Relaxed structures: P4/nmm NdOCl(001) on F-43m CdTe(100)

5 cells of NdOCl(001) on 4 of CdTe(100), with [2-10] along [01-1]; the film is strained by +2.4% and +2.4% in the plane and −2.7% along its normal. The learned potential PET-MAD placed the film on the substrate, for up to three pairs of terminations. DFT then relaxed up to 6 Å on each side of the interface, with the rest of the substrate held and the rest of the film rigid, and the same atoms of each slab alone.

The interface (28 Cd, 30 Cl, 30 Nd, 30 O and 28 Te atoms), relaxed in r2SCAN+rVV10:
146
Lattice="0 9.2304 0 -9.2304 0 0 0 0 56" pbc="T T F"
Cd -6.926 2.304 7.289
Te -4.296 2.308 7.321
Te -0.323 2.311 7.325
Te -8.912 6.923 7.321
Te -4.938 6.926 7.325
Cd -2.311 6.919 7.289
Cd -4.615 0.003 9.005
Cd 0 0.001 9.001
Cd -4.615 4.616 9.001
Cd 0 4.618 9.005
Te -6.925 0.015 10.652
Te -6.922 4.602 10.651
Te -2.309 4.63 10.652
Te -2.307 9.217 10.651
Cd -6.923 2.308 12.277
Cd -2.308 2.308 12.277
Cd -6.923 6.923 12.277
Cd -2.308 6.923 12.277
Te -4.615 2.308 13.908
Te 0 2.308 13.908
Te -4.615 6.923 13.908
Te 0 6.923 13.908
Cd -4.615 0 15.54
Cd 0 0 15.54
Cd -4.615 4.615 15.54
Cd 0 4.615 15.54
Te -6.923 0 17.172
Te -2.308 0 17.172
Te -6.923 4.615 17.172
Te -2.308 4.615 17.172
Cd -6.923 2.308 18.804
Cd -2.308 2.308 18.804
Cd -6.923 6.923 18.804
Cd -2.308 6.923 18.804
Te -4.615 2.308 20.435
Te 0 2.308 20.435
Te -4.615 6.923 20.435
Te 0 6.923 20.435
Cd -4.615 0 22.067
Cd 0 0 22.067
Cd -4.615 4.615 22.067
Cd 0 4.615 22.067
Te -2.322 0.071 23.697
Te -6.943 4.55 23.676
Te -2.29 4.64 23.715
Te -6.911 9.207 23.681
Cd -7.063 2.254 25.347
Cd -6.825 6.865 25.274
Cd -2.177 6.993 25.319
Cd -2.434 2.36 25.401
Te -4.506 6.737 26.938
Te -0.131 1.829 27.043
Te -4.804 2.774 27.031
Te -9.07 7.126 26.99
Cd -4.801 0.126 27.234
Cd -9.126 4.479 27.288
Cl -6.597 0.171 30.078
Cl -8.589 4.122 30.144
Cl -2.976 2.07 30.221
Cl -1.407 7.652 30.234
Cl -4.93 5.691 30.309
Nd -0.341 1.168 31.527
Nd -5.803 3.029 31.543
Nd -2.163 4.886 31.59
Nd -7.668 6.707 31.554
Nd -3.982 8.55 31.582
O -7.686 2.098 32.622
O -2.137 0.257 32.727
O -4.912 1.18 32.697
O -1.208 3.023 32.686
O -3.986 3.931 32.727
O -6.768 4.854 32.706
O -0.294 5.796 32.701
O -3.075 6.708 32.748
O -5.848 7.638 32.711
O -8.606 8.569 32.65
Nd -6.77 0.266 33.81
Nd -3.062 2.096 33.844
Nd -8.601 3.933 33.822
Nd -4.928 5.786 33.846
Nd -1.209 7.639 33.836
Cl -0.299 1.175 35.143
Cl -5.837 3.021 35.143
Cl -2.145 4.867 35.143
Cl -7.683 6.713 35.143
Cl -3.991 8.559 35.143
Cl -6.759 0.254 36.849
Cl -3.067 2.1 36.849
Cl -8.605 3.946 36.849
Cl -4.913 5.792 36.849
Cl -1.221 7.638 36.849
Nd -0.299 1.177 38.154
Nd -5.837 3.023 38.154
Nd -2.145 4.869 38.154
Nd -7.683 6.715 38.154
Nd -3.991 8.562 38.154
O -2.146 0.254 39.286
O -4.915 1.176 39.289
O -7.684 2.1 39.286
O -1.222 3.022 39.289
O -3.992 3.946 39.286
O -6.761 4.868 39.289
O -0.3 5.792 39.286
O -3.069 6.715 39.289
O -5.838 7.638 39.286
O -8.607 8.561 39.289
Nd -6.759 0.255 40.419
Nd -3.067 2.101 40.419
Nd -8.605 3.947 40.419
Nd -4.913 5.793 40.419
Nd -1.221 7.639 40.419
Cl -0.299 1.175 41.726
Cl -5.837 3.021 41.726
Cl -2.145 4.867 41.726
Cl -7.683 6.713 41.726
Cl -3.991 8.559 41.726
Cl -6.759 0.254 43.433
Cl -3.067 2.1 43.433
Cl -8.605 3.946 43.433
Cl -4.913 5.792 43.433
Cl -1.221 7.638 43.433
Nd -0.301 1.178 44.803
Nd -5.839 3.024 44.803
Nd -2.147 4.87 44.803
Nd -7.685 6.717 44.803
Nd -3.993 8.563 44.803
O -2.143 0.255 45.994
O -4.912 1.176 45.996
O -7.682 2.101 45.994
O -1.22 3.022 45.996
O -3.989 3.947 45.994
O -6.758 4.869 45.996
O -0.297 5.793 45.994
O -3.066 6.715 45.996
O -5.835 7.639 45.994
O -8.604 8.561 45.996
Nd -6.761 0.254 47.193
Nd -3.068 2.1 47.193
Nd -8.607 3.946 47.193
Nd -4.915 5.792 47.193
Nd -1.222 7.638 47.193
Cl -0.301 1.174 48.6
Cl -5.84 3.02 48.6
Cl -2.148 4.866 48.6
Cl -7.686 6.712 48.6
Cl -3.994 8.559 48.6

The strained slab of P4/nmm NdOCl(001) alone (30 Cl, 30 Nd and 30 O atoms), relaxed in r2SCAN+rVV10:
90
Lattice="0 9.2304 0 -9.2304 0 0 0 0 32" pbc="T T F"
Cl -6.769 0.256 6.867
Cl -3.077 2.102 6.867
Cl -8.615 3.948 6.867
Cl -4.923 5.795 6.867
Cl -1.231 7.641 6.867
Nd -0.307 1.182 8.265
Nd -5.845 3.028 8.265
Nd -2.153 4.874 8.265
Nd -7.691 6.72 8.265
Nd -3.999 8.566 8.265
O -2.153 0.258 9.402
O -4.922 1.181 9.403
O -7.691 2.104 9.402
O -1.23 3.027 9.403
O -3.999 3.95 9.402
O -6.768 4.873 9.403
O -0.307 5.796 9.402
O -3.076 6.72 9.403
O -5.845 7.643 9.402
O -8.614 8.566 9.403
Nd -6.768 0.258 10.539
Nd -3.076 2.104 10.539
Nd -8.614 3.95 10.539
Nd -4.922 5.796 10.539
Nd -1.23 7.643 10.539
Cl -0.307 1.181 11.855
Cl -5.846 3.027 11.855
Cl -2.154 4.873 11.855
Cl -7.692 6.719 11.855
Cl -4 8.565 11.855
Cl -6.768 0.26 13.561
Cl -3.076 2.106 13.561
Cl -8.614 3.952 13.561
Cl -4.922 5.798 13.561
Cl -1.23 7.644 13.561
Nd -0.307 1.183 14.866
Nd -5.846 3.029 14.866
Nd -2.154 4.875 14.866
Nd -7.692 6.721 14.866
Nd -4 8.567 14.866
O -2.155 0.26 15.998
O -4.923 1.182 16
O -7.693 2.106 15.998
O -1.231 3.028 16
O -4.001 3.952 15.998
O -6.769 4.874 16
O -0.309 5.798 15.998
O -3.077 6.72 16
O -5.847 7.644 15.998
O -8.615 8.566 16
Nd -6.768 0.261 17.131
Nd -3.076 2.107 17.131
Nd -8.614 3.953 17.131
Nd -4.922 5.799 17.131
Nd -1.23 7.645 17.131
Cl -0.307 1.181 18.438
Cl -5.846 3.027 18.438
Cl -2.154 4.873 18.438
Cl -7.692 6.719 18.438
Cl -4 8.565 18.438
Cl -6.768 0.26 20.144
Cl -3.076 2.106 20.144
Cl -8.614 3.952 20.144
Cl -4.922 5.798 20.144
Cl -1.23 7.644 20.144
Nd -0.309 1.184 21.515
Nd -5.848 3.03 21.515
Nd -2.155 4.876 21.515
Nd -7.694 6.722 21.515
Nd -4.001 8.568 21.515
O -2.152 0.26 22.706
O -4.92 1.182 22.708
O -7.69 2.107 22.706
O -1.228 3.028 22.708
O -3.998 3.953 22.706
O -6.766 4.874 22.708
O -0.306 5.799 22.706
O -3.074 6.72 22.708
O -5.844 7.645 22.706
O -8.613 8.566 22.708
Nd -6.769 0.26 23.905
Nd -3.077 2.106 23.905
Nd -8.615 3.952 23.905
Nd -4.923 5.798 23.905
Nd -1.231 7.644 23.905
Cl -0.31 1.18 25.312
Cl -5.848 3.026 25.312
Cl -2.156 4.872 25.312
Cl -7.694 6.718 25.312
Cl -4.002 8.564 25.312

The interface (28 Cd, 30 Cl, 30 Nd, 30 O and 28 Te atoms), relaxed in r2SCAN+rVV10:
146
Lattice="0 9.2304 0 -9.2304 0 0 0 0 57.6" pbc="T T F"
Te -0.024 2.299 6.745
Te -4.64 6.915 6.745
Cd -9.229 0.595 8.816
Cd -9.217 4.02 8.806
Cd -4.614 5.21 8.816
Cd -4.602 8.635 8.806
Te -6.919 0.006 10.33
Te -2.306 0.007 10.341
Te -6.921 4.622 10.341
Te -2.304 4.622 10.33
Cd -6.899 2.311 11.985
Cd -2.329 2.32 11.987
Cd -6.945 6.935 11.987
Cd -2.283 6.926 11.985
Te -4.615 2.308 13.607
Te 0 2.308 13.607
Te -4.615 6.923 13.607
Te 0 6.923 13.607
Cd -4.615 0 15.239
Cd 0 0 15.239
Cd -4.615 4.615 15.239
Cd 0 4.615 15.239
Te -6.923 0 16.871
Te -2.308 0 16.871
Te -6.923 4.615 16.871
Te -2.308 4.615 16.871
Cd -6.923 2.308 18.503
Cd -2.308 2.308 18.503
Cd -6.923 6.923 18.503
Cd -2.308 6.923 18.503
Te -4.615 2.308 20.134
Te 0 2.308 20.134
Te -4.615 6.923 20.134
Te 0 6.923 20.134
Cd -4.615 0 21.766
Cd 0 0 21.766
Cd -4.615 4.615 21.766
Cd 0 4.615 21.766
Te -6.923 0 23.398
Te -2.308 0 23.398
Te -6.923 4.615 23.398
Te -2.308 4.615 23.398
Cd -6.79 6.919 24.96
Cd -2.335 6.95 25.002
Cd -7.004 2.343 25.089
Cd -2.2 2.284 25.085
Te -9.158 6.768 26.438
Te -4.611 7.18 26.716
Te -9.208 1.791 26.764
Te -4.605 2.429 26.807
Cd -0.322 4.29 27.734
Cd -3.866 4.857 28.074
Cd -5.611 0.187 28.28
Cd -0.163 7.519 29.174
Te -1.795 5.344 29.858
Te -7.429 9.002 30.241
Cl -5.499 1.593 32.191
Cl -7.844 4.893 32.222
Cl -0.909 8.517 32.214
Cl -4.271 6.72 32.275
Cl -2.231 2.924 32.352
Nd -1.416 5.87 33.648
Nd -6.897 7.659 33.601
Nd -3.231 0.36 33.701
Nd -8.802 2.212 33.651
Nd -5.063 4.011 33.701
O -7.845 0.318 34.667
O -8.772 6.787 34.745
O -1.358 1.248 34.839
O -6.94 3.087 34.797
O -0.462 4.027 34.803
O -3.223 4.944 34.814
O -6.019 5.864 34.816
O -2.32 7.696 34.838
O -5.105 8.633 34.775
O -4.149 2.184 34.896
Nd -6.026 1.236 35.922
Nd -7.857 4.948 35.931
Nd -4.163 6.795 35.943
Nd -0.444 8.623 35.908
Nd -2.299 3.103 35.969
Cl -3.234 0.326 37.248
Cl -8.772 2.172 37.248
Cl -5.08 4.019 37.248
Cl -1.388 5.865 37.248
Cl -6.926 7.711 37.248
Cl -6.002 1.252 38.954
Cl -2.31 3.098 38.954
Cl -7.848 4.944 38.954
Cl -4.156 6.79 38.954
Cl -0.464 8.636 38.954
Nd -3.234 0.329 40.259
Nd -8.773 2.175 40.259
Nd -5.08 4.021 40.259
Nd -1.388 5.867 40.259
Nd -6.926 7.713 40.259
O -7.85 0.328 41.394
O -1.389 1.251 41.391
O -4.158 2.174 41.394
O -6.927 3.098 41.391
O -0.466 4.02 41.394
O -3.235 4.944 41.391
O -6.004 5.866 41.394
O -8.773 6.79 41.391
O -2.312 7.712 41.394
O -5.081 8.636 41.391
Nd -6.003 1.253 42.525
Nd -2.31 3.099 42.525
Nd -7.849 4.945 42.525
Nd -4.156 6.791 42.525
Nd -0.464 8.637 42.525
Cl -3.234 0.326 43.832
Cl -8.772 2.172 43.832
Cl -5.08 4.019 43.832
Cl -1.388 5.865 43.832
Cl -6.926 7.711 43.832
Cl -6.002 1.252 45.538
Cl -2.31 3.098 45.538
Cl -7.848 4.944 45.538
Cl -4.156 6.79 45.538
Cl -0.464 8.636 45.538
Nd -3.236 0.33 46.908
Nd -8.774 2.176 46.908
Nd -5.082 4.022 46.908
Nd -1.39 5.868 46.908
Nd -6.928 7.714 46.908
O -7.847 0.328 48.101
O -1.386 1.252 48.099
O -4.155 2.174 48.101
O -6.925 3.098 48.099
O -0.463 4.02 48.101
O -3.232 4.944 48.099
O -6.001 5.866 48.101
O -8.771 6.791 48.099
O -2.309 7.712 48.101
O -5.079 8.637 48.099
Nd -6.004 1.251 49.298
Nd -2.312 3.098 49.298
Nd -7.85 4.944 49.298
Nd -4.158 6.79 49.298
Nd -0.466 8.636 49.298
Cl -3.237 0.326 50.706
Cl -8.775 2.172 50.706
Cl -5.083 4.018 50.706
Cl -1.391 5.864 50.706
Cl -6.929 7.71 50.706
